Relaxed structures: Cmcm CrB(010) on R-3m Sb(01-15)

15 cells of CrB(010) on 4 of Sb(01-15), with [001] along [2-1-10]; the film is strained by +0.6% and −0.4% in the plane and +0.1% along its normal. The learned potential PET-MAD placed the film on the substrate, for up to three pairs of terminations. DFT then relaxed up to 6 Å on each side of the interface, with the rest of the substrate held and the rest of the film rigid, and the same atoms of each slab alone.

The interface (90 B, 90 Cr and 48 Sb atoms), relaxed in r2SCAN+rVV10:
228
Lattice="-8.6593 0 0 0 -14.6061 0 0 0 35.84" pbc="T T F"
Sb -8.657 -11.33 6.942
Sb -4.328 -11.33 6.942
Sb -6.492 -4.027 6.942
Sb -2.163 -4.027 6.942
Sb -6.493 -13.11 7.652
Sb -2.163 -13.11 7.652
Sb -8.658 -5.807 7.652
Sb -4.328 -5.807 7.652
Sb -6.499 -8.277 8.762
Sb -2.17 -8.277 8.762
Sb -4.334 -0.974 8.762
Sb -0.005 -0.974 8.762
Sb -4.333 -10.05 9.504
Sb -0.004 -10.05 9.504
Sb -6.498 -2.747 9.504
Sb -2.168 -2.747 9.504
Sb -6.501 -12.43 10.522
Sb -2.171 -12.43 10.522
Sb -4.336 -5.127 10.522
Sb -0.006 -5.127 10.522
Sb -4.335 -14.217 11.302
Sb -0.006 -14.217 11.302
Sb -6.5 -6.914 11.302
Sb -2.171 -6.914 11.302
Sb -6.335 -2.119 12.583
Sb -2.07 -2.055 12.582
Sb -4.514 -8.797 13.015
Sb -0.204 -8.711 13.324
Sb -8.584 -3.769 13.375
Sb -4.246 -3.819 13.611
Sb -4.462 -12.968 14.062
Sb -0.247 -12.902 14.165
Sb -2.344 -10.39 14.27
Sb -6.605 -10.348 14.298
Sb -5.614 -6.616 14.556
Sb -6.627 -0.12 14.684
Sb -2.315 -0.24 14.839
Sb -1.267 -6.431 14.855
Sb -3.713 -6.759 16.684
Sb -5.699 -4.023 17.133
Sb -8.581 -1.225 17.145
Sb -2.788 -12.829 17.18
Sb -8.152 -12.436 17.206
Sb -5.672 -9.779 17.199
Sb -2.231 -9.612 17.217
Sb -8.312 -6.751 17.249
Sb -2.278 -3.736 17.153
Sb -5.185 -0.796 17.226
Cr -6.859 -14.09 19.036
Cr -1.058 -14.081 19.02
Cr -3.952 -11.145 18.999
Cr -6.868 -8.246 19.048
Cr -3.949 -8.247 18.972
Cr -3.964 -5.324 18.957
Cr -6.849 -2.376 19.019
Cr -3.966 -2.413 19.025
Cr -3.971 -14.083 19.1
Cr -6.849 -11.161 19.087
Cr -1.073 -11.176 19.052
Cr -1.046 -8.227 19.083
Cr -6.886 -5.34 19.058
Cr -1.059 -5.321 19.071
Cr -1.087 -2.409 19.107
B -5.408 -12.62 19.624
B -8.289 -9.702 19.635
B -5.423 -6.789 19.588
B -2.505 -6.775 19.602
B -8.3 -3.861 19.63
B -5.415 -3.867 19.635
B -2.521 -3.878 19.649
B -2.523 -0.942 19.627
B -8.29 -12.632 19.685
B -2.519 -12.619 19.669
B -5.402 -9.69 19.667
B -2.513 -9.696 19.681
B -8.295 -6.782 19.722
B -8.298 -0.939 19.66
B -5.407 -0.947 19.689
B -3.97 -12.607 20.64
B -6.85 -9.695 20.649
B -3.961 -9.697 20.635
B -1.067 -9.706 20.649
B -3.966 -6.784 20.573
B -6.855 -3.858 20.625
B -3.969 -3.87 20.622
B -6.856 -0.941 20.647
B -1.085 -0.928 20.647
B -6.841 -12.634 20.651
B -1.079 -12.628 20.652
B -6.837 -6.787 20.657
B -1.09 -6.776 20.668
B -1.081 -3.872 20.662
B -3.958 -0.955 20.653
Cr -8.296 -14.087 21.294
Cr -5.412 -14.082 21.292
Cr -2.519 -14.086 21.287
Cr -8.292 -11.161 21.294
Cr -5.399 -11.166 21.285
Cr -2.524 -11.159 21.291
Cr -8.288 -8.256 21.303
Cr -5.393 -8.228 21.273
Cr -2.532 -8.233 21.278
Cr -8.291 -5.306 21.303
Cr -5.395 -5.329 21.264
Cr -2.545 -5.334 21.278
Cr -8.292 -2.405 21.288
Cr -5.409 -2.413 21.285
Cr -2.532 -2.401 21.292
Cr -6.85 -12.624 22.909
Cr -3.966 -12.624 22.909
Cr -1.079 -12.623 22.909
Cr -6.85 -9.702 22.909
Cr -3.963 -9.703 22.905
Cr -1.081 -9.703 22.91
Cr -6.849 -6.782 22.911
Cr -3.966 -6.781 22.893
Cr -1.081 -6.781 22.912
Cr -6.847 -3.863 22.902
Cr -3.969 -3.861 22.901
Cr -1.081 -3.863 22.909
Cr -6.848 -0.94 22.907
Cr -3.968 -0.941 22.911
Cr -1.082 -0.943 22.907
B -8.295 -14.085 23.532
B -5.409 -14.085 23.532
B -2.522 -14.085 23.532
B -8.295 -11.164 23.532
B -5.409 -11.164 23.532
B -2.522 -11.164 23.532
B -8.295 -8.243 23.532
B -5.409 -8.243 23.532
B -2.522 -8.243 23.532
B -8.295 -5.322 23.532
B -5.409 -5.322 23.532
B -2.522 -5.322 23.532
B -8.295 -2.401 23.532
B -5.409 -2.401 23.532
B -2.522 -2.401 23.532
B -6.852 -14.085 24.551
B -3.966 -14.085 24.551
B -1.079 -14.085 24.551
B -6.852 -11.164 24.551
B -3.966 -11.164 24.551
B -1.079 -11.164 24.551
B -6.852 -8.243 24.551
B -3.966 -8.243 24.551
B -1.079 -8.243 24.551
B -6.852 -5.322 24.551
B -3.966 -5.322 24.551
B -1.079 -5.322 24.551
B -6.852 -2.401 24.551
B -3.966 -2.401 24.551
B -1.079 -2.401 24.551
Cr -8.294 -12.624 25.17
Cr -5.408 -12.624 25.17
Cr -2.521 -12.624 25.17
Cr -8.294 -9.703 25.17
Cr -5.408 -9.703 25.17
Cr -2.521 -9.703 25.17
Cr -8.294 -6.782 25.17
Cr -5.408 -6.782 25.17
Cr -2.521 -6.782 25.17
Cr -8.294 -3.861 25.17
Cr -5.408 -3.861 25.17
Cr -2.521 -3.861 25.17
Cr -8.294 -0.939 25.17
Cr -5.408 -0.939 25.17
Cr -2.521 -0.939 25.17
Cr -6.851 -14.083 26.776
Cr -3.964 -14.083 26.776
Cr -1.078 -14.083 26.776
Cr -6.851 -11.162 26.776
Cr -3.964 -11.162 26.776
Cr -1.078 -11.162 26.776
Cr -6.851 -8.241 26.776
Cr -3.964 -8.241 26.776
Cr -1.078 -8.241 26.776
Cr -6.851 -5.32 26.776
Cr -3.964 -5.32 26.776
Cr -1.078 -5.32 26.776
Cr -6.851 -2.398 26.776
Cr -3.964 -2.398 26.776
Cr -1.078 -2.398 26.776
B -8.295 -12.625 27.42
B -5.409 -12.625 27.42
B -2.522 -12.625 27.42
B -8.295 -9.704 27.42
B -5.409 -9.704 27.42
B -2.522 -9.704 27.42
B -8.295 -6.782 27.42
B -5.409 -6.782 27.42
B -2.522 -6.782 27.42
B -8.295 -3.861 27.42
B -5.409 -3.861 27.42
B -2.522 -3.861 27.42
B -8.295 -0.94 27.42
B -5.409 -0.94 27.42
B -2.522 -0.94 27.42
B -6.851 -12.627 28.506
B -3.965 -12.627 28.506
B -1.078 -12.627 28.506
B -6.851 -9.706 28.506
B -3.965 -9.706 28.506
B -1.078 -9.706 28.506
B -6.851 -6.785 28.506
B -3.965 -6.785 28.506
B -1.078 -6.785 28.506
B -6.851 -3.864 28.506
B -3.965 -3.864 28.506
B -1.078 -3.864 28.506
B -6.851 -0.942 28.506
B -3.965 -0.942 28.506
B -1.078 -0.942 28.506
Cr -8.296 -14.087 28.933
Cr -5.41 -14.087 28.933
Cr -2.523 -14.087 28.933
Cr -8.296 -11.166 28.933
Cr -5.41 -11.166 28.933
Cr -2.523 -11.166 28.933
Cr -8.296 -8.245 28.933
Cr -5.41 -8.245 28.933
Cr -2.523 -8.245 28.933
Cr -8.296 -5.324 28.933
Cr -5.41 -5.324 28.933
Cr -2.523 -5.324 28.933
Cr -8.296 -2.402 28.933
Cr -5.41 -2.402 28.933
Cr -2.523 -2.402 28.933

The strained slab of Cmcm CrB(010) alone (90 B and 90 Cr atoms), relaxed in r2SCAN+rVV10:
180
Lattice="-8.6593 0 0 0 -14.6061 0 0 0 23.04" pbc="T T F"
Cr -6.879 -14.09 6.632
Cr -3.992 -14.09 6.632
Cr -1.106 -14.09 6.632
Cr -6.879 -11.168 6.632
Cr -3.992 -11.168 6.632
Cr -1.106 -11.168 6.632
Cr -6.879 -8.247 6.632
Cr -3.992 -8.247 6.632
Cr -1.106 -8.247 6.632
Cr -6.879 -5.326 6.632
Cr -3.992 -5.326 6.632
Cr -1.106 -5.326 6.632
Cr -6.879 -2.405 6.632
Cr -3.992 -2.405 6.632
Cr -1.106 -2.405 6.632
B -8.322 -12.629 7.03
B -5.435 -12.629 7.03
B -2.549 -12.629 7.03
B -8.322 -9.708 7.03
B -5.435 -9.708 7.03
B -2.549 -9.708 7.03
B -8.322 -6.787 7.03
B -5.435 -6.787 7.029
B -2.549 -6.787 7.03
B -8.322 -3.866 7.03
B -5.435 -3.866 7.03
B -2.549 -3.866 7.03
B -8.322 -0.944 7.03
B -5.435 -0.944 7.03
B -2.549 -0.944 7.029
B -6.879 -12.629 8.114
B -3.992 -12.629 8.114
B -1.106 -12.629 8.114
B -6.878 -9.708 8.114
B -3.992 -9.708 8.114
B -1.106 -9.708 8.114
B -6.879 -6.786 8.114
B -3.992 -6.787 8.114
B -1.106 -6.787 8.114
B -6.878 -3.865 8.114
B -3.992 -3.865 8.114
B -1.106 -3.865 8.114
B -6.879 -0.944 8.114
B -3.992 -0.944 8.114
B -1.106 -0.944 8.114
Cr -8.322 -14.089 8.781
Cr -5.435 -14.089 8.781
Cr -2.549 -14.089 8.781
Cr -8.322 -11.168 8.781
Cr -5.435 -11.168 8.781
Cr -2.549 -11.168 8.781
Cr -8.322 -8.247 8.781
Cr -5.435 -8.247 8.781
Cr -2.549 -8.247 8.781
Cr -8.322 -5.326 8.781
Cr -5.435 -5.326 8.781
Cr -2.549 -5.326 8.781
Cr -8.322 -2.405 8.781
Cr -5.435 -2.405 8.781
Cr -2.549 -2.405 8.781
Cr -6.879 -12.629 10.38
Cr -3.992 -12.629 10.38
Cr -1.106 -12.629 10.38
Cr -6.879 -9.708 10.38
Cr -3.992 -9.708 10.38
Cr -1.106 -9.708 10.38
Cr -6.879 -6.787 10.38
Cr -3.992 -6.787 10.38
Cr -1.106 -6.787 10.38
Cr -6.879 -3.865 10.38
Cr -3.992 -3.865 10.38
Cr -1.106 -3.865 10.38
Cr -6.879 -0.944 10.38
Cr -3.992 -0.944 10.38
Cr -1.106 -0.944 10.38
B -8.322 -14.09 11.012
B -5.436 -14.09 11.012
B -2.549 -14.09 11.012
B -8.322 -11.168 11.012
B -5.436 -11.168 11.012
B -2.549 -11.168 11.012
B -8.322 -8.247 11.012
B -5.436 -8.247 11.012
B -2.549 -8.247 11.012
B -8.322 -5.326 11.012
B -5.436 -5.326 11.012
B -2.549 -5.326 11.012
B -8.322 -2.405 11.012
B -5.436 -2.405 11.012
B -2.549 -2.405 11.012
B -6.879 -14.09 12.031
B -3.992 -14.09 12.031
B -1.106 -14.09 12.031
B -6.879 -11.168 12.031
B -3.992 -11.168 12.031
B -1.106 -11.168 12.031
B -6.879 -8.247 12.031
B -3.992 -8.247 12.031
B -1.106 -8.247 12.031
B -6.879 -5.326 12.031
B -3.992 -5.326 12.031
B -1.106 -5.326 12.031
B -6.879 -2.405 12.031
B -3.992 -2.405 12.031
B -1.106 -2.405 12.031
Cr -8.321 -12.629 12.65
Cr -5.435 -12.629 12.65
Cr -2.548 -12.629 12.65
Cr -8.321 -9.707 12.65
Cr -5.435 -9.707 12.65
Cr -2.548 -9.707 12.65
Cr -8.321 -6.786 12.65
Cr -5.435 -6.786 12.65
Cr -2.548 -6.786 12.65
Cr -8.321 -3.865 12.65
Cr -5.435 -3.865 12.65
Cr -2.548 -3.865 12.65
Cr -8.321 -0.944 12.65
Cr -5.435 -0.944 12.65
Cr -2.548 -0.944 12.65
Cr -6.878 -14.088 14.256
Cr -3.991 -14.088 14.256
Cr -1.105 -14.088 14.256
Cr -6.878 -11.166 14.256
Cr -3.991 -11.166 14.256
Cr -1.105 -11.166 14.256
Cr -6.878 -8.245 14.256
Cr -3.991 -8.245 14.256
Cr -1.105 -8.245 14.256
Cr -6.878 -5.324 14.256
Cr -3.991 -5.324 14.256
Cr -1.105 -5.324 14.256
Cr -6.878 -2.403 14.256
Cr -3.991 -2.403 14.256
Cr -1.105 -2.403 14.256
B -8.322 -12.629 14.9
B -5.436 -12.629 14.9
B -2.549 -12.629 14.9
B -8.322 -9.708 14.9
B -5.436 -9.708 14.9
B -2.549 -9.708 14.9
B -8.322 -6.787 14.9
B -5.436 -6.787 14.9
B -2.549 -6.787 14.9
B -8.322 -3.865 14.9
B -5.436 -3.865 14.9
B -2.549 -3.865 14.9
B -8.322 -0.944 14.9
B -5.436 -0.944 14.9
B -2.549 -0.944 14.9
B -6.878 -12.631 15.986
B -3.992 -12.631 15.986
B -1.105 -12.631 15.986
B -6.878 -9.71 15.986
B -3.992 -9.71 15.986
B -1.105 -9.71 15.986
B -6.878 -6.789 15.986
B -3.992 -6.789 15.986
B -1.105 -6.789 15.986
B -6.878 -3.868 15.986
B -3.992 -3.868 15.986
B -1.105 -3.868 15.986
B -6.878 -0.947 15.986
B -3.992 -0.947 15.986
B -1.105 -0.947 15.986
Cr -8.323 -14.091 16.413
Cr -5.437 -14.091 16.413
Cr -2.55 -14.091 16.413
Cr -8.323 -11.17 16.413
Cr -5.437 -11.17 16.413
Cr -2.55 -11.17 16.413
Cr -8.323 -8.249 16.413
Cr -5.437 -8.249 16.413
Cr -2.55 -8.249 16.413
Cr -8.323 -5.328 16.413
Cr -5.437 -5.328 16.413
Cr -2.55 -5.328 16.413
Cr -8.323 -2.406 16.413
Cr -5.437 -2.406 16.413
Cr -2.55 -2.406 16.413

The interface (90 B, 90 Cr and 48 Sb atoms), relaxed in r2SCAN+rVV10:
228
Lattice="-8.6593 0 0 0 -14.6061 0 0 0 35.84" pbc="T T F"
Sb -8.657 -11.33 6.76
Sb -4.328 -11.33 6.76
Sb -6.492 -4.027 6.76
Sb -2.163 -4.027 6.76
Sb -6.493 -13.11 7.47
Sb -2.163 -13.11 7.47
Sb -8.658 -5.807 7.47
Sb -4.328 -5.807 7.47
Sb -6.499 -8.277 8.581
Sb -2.17 -8.277 8.581
Sb -4.334 -0.974 8.581
Sb -0.005 -0.974 8.581
Sb -4.333 -10.05 9.322
Sb -0.004 -10.05 9.322
Sb -6.498 -2.747 9.322
Sb -2.168 -2.747 9.322
Sb -6.501 -12.43 10.34
Sb -2.171 -12.43 10.34
Sb -4.336 -5.127 10.34
Sb -0.006 -5.127 10.34
Sb -4.335 -14.217 11.12
Sb -0.006 -14.217 11.12
Sb -6.5 -6.914 11.12
Sb -2.171 -6.914 11.12
Sb -2.183 -1.911 12.427
Sb -4.339 -9.211 12.482
Sb -0.001 -9.178 12.493
Sb -6.529 -1.905 12.47
Sb -4.354 -3.689 13.135
Sb -6.509 -10.983 13.185
Sb -2.153 -11.006 13.158
Sb -0.04 -3.699 13.164
Sb -4.356 -13.231 14.006
Sb -0.003 -13.273 14.152
Sb -2.223 -5.95 14.159
Sb -6.525 -5.956 14.257
Sb -2.21 -0.379 14.919
Sb -4.341 -7.728 15
Sb -0.085 -7.689 15.015
Sb -6.45 -0.398 14.978
Sb -4.145 -2.463 16.573
Sb -2.374 -10.156 16.726
Sb -8.261 -11.412 16.779
Sb -6.657 -4.115 16.76
Sb -4.1 -12.508 16.946
Sb -6.542 -8.995 16.941
Sb -2.45 -4.859 16.914
Sb -8.568 -1.881 16.893
B -8.286 -12.304 18.83
B -5.417 -12.231 18.815
B -8.296 -9.277 18.845
B -2.502 -9.268 18.81
B -8.285 -6.396 18.841
B -2.519 -6.421 18.804
B -8.306 -3.497 18.808
B -5.378 -3.475 18.779
B -5.388 -0.551 18.842
B -2.497 -0.572 18.849
B -8.255 -0.536 18.802
B -2.473 -12.285 18.86
B -5.35 -9.332 18.857
B -5.399 -6.411 18.857
B -2.509 -3.456 18.888
Cr -3.924 -13.73 19.248
Cr -1.062 -10.779 19.198
Cr -6.847 -7.84 19.247
Cr -6.832 -4.946 19.218
Cr -1.08 -4.948 19.238
Cr -3.959 -2.012 19.197
Cr -6.81 -13.722 19.282
Cr -1.064 -13.741 19.305
Cr -6.844 -10.778 19.257
Cr -3.925 -10.781 19.27
Cr -3.961 -7.838 19.291
Cr -1.055 -7.827 19.293
Cr -3.943 -4.975 19.26
Cr -6.843 -2.008 19.255
Cr -1.061 -2.019 19.272
Cr -8.287 -12.233 20.943
Cr -5.384 -12.244 20.944
Cr -2.494 -9.332 20.938
Cr -5.398 -3.484 20.932
Cr -8.283 -0.563 20.945
Cr -2.502 -12.245 20.966
Cr -8.286 -9.323 20.961
Cr -5.398 -9.324 20.95
Cr -8.278 -6.397 20.97
Cr -5.398 -6.397 20.973
Cr -2.503 -6.4 20.951
Cr -8.276 -3.483 20.952
Cr -2.512 -3.483 20.97
Cr -5.39 -0.559 20.963
Cr -2.513 -0.558 20.973
B -6.833 -13.702 21.543
B -3.947 -13.706 21.544
B -6.837 -10.785 21.541
B -3.946 -10.781 21.545
B -1.062 -10.785 21.541
B -6.839 -7.86 21.54
B -3.952 -7.863 21.547
B -6.837 -4.94 21.541
B -3.952 -4.94 21.544
B -1.064 -4.938 21.54
B -6.835 -2.021 21.532
B -3.952 -2.025 21.535
B -1.068 -2.023 21.544
B -1.065 -13.707 21.557
B -1.058 -7.86 21.552
B -8.278 -13.703 22.568
B -5.391 -13.702 22.572
B -2.51 -13.704 22.582
B -8.28 -10.785 22.569
B -5.393 -10.785 22.568
B -2.503 -10.781 22.569
B -8.276 -7.862 22.578
B -5.397 -7.864 22.575
B -2.506 -7.865 22.569
B -8.28 -4.938 22.573
B -5.395 -4.937 22.572
B -2.506 -4.939 22.571
B -8.28 -2.022 22.564
B -5.393 -2.025 22.566
B -2.511 -2.022 22.577
Cr -6.838 -12.246 23.193
Cr -3.949 -12.24 23.198
Cr -1.061 -12.244 23.202
Cr -6.835 -9.326 23.198
Cr -3.945 -9.322 23.193
Cr -1.066 -9.323 23.201
Cr -6.838 -6.402 23.206
Cr -3.946 -6.403 23.198
Cr -1.068 -6.4 23.198
Cr -6.835 -3.478 23.194
Cr -3.955 -3.481 23.201
Cr -1.062 -3.48 23.202
Cr -6.839 -0.559 23.194
Cr -3.954 -0.561 23.205
Cr -1.059 -0.56 23.199
Cr -8.28 -13.705 24.824
Cr -5.393 -13.705 24.824
Cr -2.507 -13.705 24.824
Cr -8.28 -10.783 24.824
Cr -5.393 -10.783 24.824
Cr -2.507 -10.783 24.824
Cr -8.28 -7.862 24.824
Cr -5.393 -7.862 24.824
Cr -2.507 -7.862 24.824
Cr -8.28 -4.941 24.824
Cr -5.393 -4.941 24.824
Cr -2.507 -4.941 24.824
Cr -8.28 -2.02 24.824
Cr -5.393 -2.02 24.824
Cr -2.507 -2.02 24.824
B -6.837 -12.245 25.439
B -3.95 -12.245 25.439
B -1.064 -12.245 25.439
B -6.837 -9.323 25.439
B -3.95 -9.323 25.439
B -1.064 -9.323 25.439
B -6.837 -6.402 25.439
B -3.95 -6.402 25.439
B -1.064 -6.402 25.439
B -6.837 -3.481 25.439
B -3.95 -3.481 25.439
B -1.064 -3.481 25.439
B -6.837 -0.56 25.439
B -3.95 -0.56 25.439
B -1.064 -0.56 25.439
B -8.28 -12.245 26.498
B -5.393 -12.245 26.498
B -2.507 -12.245 26.498
B -8.28 -9.324 26.498
B -5.393 -9.324 26.498
B -2.507 -9.324 26.498
B -8.28 -6.403 26.498
B -5.393 -6.403 26.498
B -2.507 -6.403 26.498
B -8.28 -3.482 26.498
B -5.393 -3.482 26.498
B -2.507 -3.482 26.498
B -8.28 -0.561 26.498
B -5.393 -0.561 26.498
B -2.507 -0.561 26.498
Cr -6.836 -13.706 27.046
Cr -3.95 -13.706 27.046
Cr -1.063 -13.706 27.046
Cr -6.836 -10.785 27.046
Cr -3.95 -10.785 27.046
Cr -1.063 -10.785 27.046
Cr -6.836 -7.864 27.046
Cr -3.95 -7.864 27.046
Cr -1.063 -7.864 27.046
Cr -6.836 -4.943 27.046
Cr -3.95 -4.943 27.046
Cr -1.063 -4.943 27.046
Cr -6.836 -2.022 27.046
Cr -3.95 -2.022 27.046
Cr -1.063 -2.022 27.046
Cr -8.277 -12.244 28.774
Cr -5.391 -12.244 28.774
Cr -2.504 -12.244 28.774
Cr -8.277 -9.323 28.774
Cr -5.391 -9.323 28.774
Cr -2.504 -9.323 28.774
Cr -8.277 -6.402 28.774
Cr -5.391 -6.402 28.774
Cr -2.504 -6.402 28.774
Cr -8.277 -3.481 28.774
Cr -5.391 -3.481 28.774
Cr -2.504 -3.481 28.774
Cr -8.277 -0.559 28.774
Cr -5.391 -0.559 28.774
Cr -2.504 -0.559 28.774
B -6.834 -13.705 29.123
B -3.947 -13.705 29.123
B -1.061 -13.705 29.123
B -6.834 -10.784 29.123
B -3.947 -10.784 29.123
B -1.061 -10.784 29.123
B -6.834 -7.862 29.123
B -3.947 -7.862 29.123
B -1.061 -7.862 29.123
B -6.834 -4.941 29.123
B -3.947 -4.941 29.123
B -1.061 -4.941 29.123
B -6.834 -2.02 29.123
B -3.947 -2.02 29.123
B -1.061 -2.02 29.123

The strained slab of Cmcm CrB(010) alone (90 B and 90 Cr atoms), relaxed in r2SCAN+rVV10:
180
Lattice="-8.6593 0 0 0 -14.6061 0 0 0 24" pbc="T T F"
B -8.283 -12.244 6.831
B -5.397 -12.244 6.831
B -2.51 -12.244 6.831
B -8.283 -9.323 6.831
B -5.397 -9.323 6.831
B -2.51 -9.323 6.831
B -8.283 -6.402 6.831
B -5.397 -6.402 6.831
B -2.51 -6.402 6.831
B -8.283 -3.48 6.831
B -5.397 -3.48 6.831
B -2.51 -3.48 6.831
B -8.283 -0.559 6.831
B -5.397 -0.559 6.831
B -2.51 -0.559 6.831
Cr -6.84 -13.705 7.253
Cr -3.954 -13.705 7.253
Cr -1.067 -13.705 7.253
Cr -6.84 -10.783 7.253
Cr -3.954 -10.783 7.253
Cr -1.067 -10.783 7.253
Cr -6.84 -7.862 7.253
Cr -3.954 -7.862 7.253
Cr -1.067 -7.862 7.253
Cr -6.84 -4.941 7.253
Cr -3.954 -4.941 7.253
Cr -1.067 -4.941 7.253
Cr -6.84 -2.02 7.253
Cr -3.953 -2.02 7.253
Cr -1.067 -2.02 7.253
Cr -8.284 -12.244 8.939
Cr -5.397 -12.244 8.939
Cr -2.511 -12.244 8.939
Cr -8.284 -9.323 8.939
Cr -5.397 -9.323 8.939
Cr -2.511 -9.323 8.939
Cr -8.284 -6.402 8.939
Cr -5.397 -6.402 8.939
Cr -2.511 -6.402 8.939
Cr -8.284 -3.481 8.939
Cr -5.397 -3.481 8.939
Cr -2.511 -3.481 8.939
Cr -8.284 -0.559 8.939
Cr -5.397 -0.559 8.939
Cr -2.511 -0.559 8.939
B -6.84 -13.705 9.531
B -3.954 -13.705 9.531
B -1.067 -13.705 9.531
B -6.84 -10.784 9.531
B -3.954 -10.784 9.531
B -1.067 -10.784 9.531
B -6.84 -7.862 9.531
B -3.954 -7.862 9.531
B -1.067 -7.862 9.531
B -6.84 -4.941 9.531
B -3.954 -4.941 9.531
B -1.067 -4.941 9.531
B -6.84 -2.02 9.531
B -3.954 -2.02 9.531
B -1.067 -2.02 9.531
B -8.284 -13.705 10.562
B -5.397 -13.705 10.562
B -2.511 -13.705 10.562
B -8.284 -10.784 10.562
B -5.397 -10.784 10.562
B -2.511 -10.784 10.562
B -8.284 -7.862 10.562
B -5.397 -7.862 10.562
B -2.511 -7.862 10.562
B -8.284 -4.941 10.562
B -5.397 -4.941 10.562
B -2.511 -4.941 10.562
B -8.284 -2.02 10.562
B -5.397 -2.02 10.562
B -2.511 -2.02 10.562
Cr -6.84 -12.244 11.183
Cr -3.954 -12.244 11.183
Cr -1.067 -12.244 11.183
Cr -6.84 -9.323 11.183
Cr -3.954 -9.323 11.183
Cr -1.067 -9.323 11.183
Cr -6.84 -6.402 11.183
Cr -3.954 -6.402 11.183
Cr -1.067 -6.402 11.183
Cr -6.84 -3.481 11.183
Cr -3.954 -3.481 11.183
Cr -1.067 -3.481 11.183
Cr -6.84 -0.559 11.183
Cr -3.954 -0.559 11.183
Cr -1.067 -0.559 11.183
Cr -8.284 -13.705 12.81
Cr -5.397 -13.705 12.81
Cr -2.511 -13.705 12.81
Cr -8.284 -10.783 12.81
Cr -5.397 -10.783 12.81
Cr -2.511 -10.783 12.81
Cr -8.284 -7.862 12.81
Cr -5.397 -7.862 12.81
Cr -2.511 -7.862 12.81
Cr -8.284 -4.941 12.81
Cr -5.397 -4.941 12.81
Cr -2.511 -4.941 12.81
Cr -8.284 -2.02 12.81
Cr -5.397 -2.02 12.81
Cr -2.511 -2.02 12.81
B -6.841 -12.244 13.425
B -3.954 -12.244 13.425
B -1.068 -12.244 13.425
B -6.841 -9.323 13.425
B -3.954 -9.323 13.425
B -1.068 -9.323 13.425
B -6.841 -6.402 13.425
B -3.954 -6.402 13.425
B -1.068 -6.402 13.425
B -6.841 -3.481 13.425
B -3.954 -3.481 13.425
B -1.068 -3.481 13.425
B -6.841 -0.56 13.425
B -3.954 -0.56 13.425
B -1.068 -0.56 13.425
B -8.284 -12.245 14.485
B -5.397 -12.245 14.485
B -2.511 -12.245 14.485
B -8.284 -9.324 14.485
B -5.397 -9.324 14.485
B -2.511 -9.324 14.485
B -8.284 -6.403 14.485
B -5.397 -6.403 14.485
B -2.511 -6.403 14.485
B -8.284 -3.482 14.485
B -5.397 -3.482 14.485
B -2.511 -3.482 14.485
B -8.284 -0.561 14.485
B -5.397 -0.561 14.485
B -2.511 -0.561 14.485
Cr -6.84 -13.706 15.032
Cr -3.954 -13.706 15.032
Cr -1.067 -13.706 15.032
Cr -6.84 -10.785 15.032
Cr -3.954 -10.785 15.032
Cr -1.067 -10.785 15.032
Cr -6.84 -7.864 15.032
Cr -3.954 -7.864 15.032
Cr -1.067 -7.864 15.032
Cr -6.84 -4.943 15.032
Cr -3.954 -4.943 15.032
Cr -1.067 -4.943 15.032
Cr -6.84 -2.021 15.032
Cr -3.954 -2.021 15.032
Cr -1.067 -2.021 15.032
Cr -8.281 -12.244 16.76
Cr -5.395 -12.244 16.76
Cr -2.508 -12.244 16.76
Cr -8.281 -9.323 16.76
Cr -5.395 -9.323 16.76
Cr -2.508 -9.323 16.76
Cr -8.281 -6.402 16.76
Cr -5.395 -6.402 16.76
Cr -2.508 -6.402 16.76
Cr -8.281 -3.48 16.76
Cr -5.395 -3.48 16.76
Cr -2.508 -3.48 16.76
Cr -8.281 -0.559 16.76
Cr -5.395 -0.559 16.76
Cr -2.508 -0.559 16.76
B -6.838 -13.705 17.109
B -3.951 -13.705 17.109
B -1.065 -13.705 17.109
B -6.838 -10.784 17.109
B -3.951 -10.784 17.109
B -1.065 -10.784 17.109
B -6.838 -7.862 17.109
B -3.951 -7.862 17.109
B -1.065 -7.862 17.109
B -6.838 -4.941 17.109
B -3.951 -4.941 17.109
B -1.065 -4.941 17.109
B -6.838 -2.02 17.109
B -3.951 -2.02 17.109
B -1.065 -2.02 17.109
